Relaxed structures: Fm-3m HfC(100) on Fm-3m TaC(100)

1 cell of HfC(100) on 1 of TaC(100), with [01-1] along [011]; the film is strained by −3.8% and −3.8% in the plane and +1.3% along its normal. The learned potential PET-MAD placed the film on the substrate, for up to three pairs of terminations. DFT then relaxed up to 6 Å on each side of the interface, with the rest of the substrate held and the rest of the film rigid, and the same atoms of each slab alone.

The interface (11 C, 5 Hf and 6 Ta atoms), relaxed in r2SCAN+rVV10:
22
Lattice="3.1504 0 0 0 3.1504 0 0 0 35.84" pbc="T T F"
C 0.004 0.003 6.505
Ta 1.579 1.579 6.728
C 1.576 1.576 8.786
Ta 0 0 8.865
C 0 0 11.037
Ta 1.575 1.575 11.037
C 1.575 1.575 13.245
Ta 0 3.15 13.276
Ta 1.575 1.574 15.472
C 0 3.149 15.493
C 1.575 1.574 17.712
Ta 0 3.149 17.709
Hf 1.575 1.574 20.015
C 0 3.149 19.955
C 1.575 1.574 22.332
Hf 0 3.149 22.353
Hf 1.575 1.574 24.691
C 0 3.149 24.691
Hf 0.001 3.149 26.994
C 1.574 1.572 27.061
Hf 1.575 1.573 29.289
C 0 3.147 29.39

The strained slab of Fm-3m HfC(100) alone (5 C and 5 Hf atoms), relaxed in r2SCAN+rVV10:
10
Lattice="3.1504 0 0 0 3.1504 0 0 0 22.4" pbc="T T F"
C 0.001 3.145 6.497
Hf 1.577 1.571 6.57
C 1.577 1.571 8.841
Hf 0.002 3.146 8.864
Hf 1.577 1.571 11.199
C 0.002 3.146 11.199
Hf 0.002 3.147 13.502
C 1.575 1.569 13.57
Hf 1.577 1.57 15.797
C 0.001 3.144 15.899
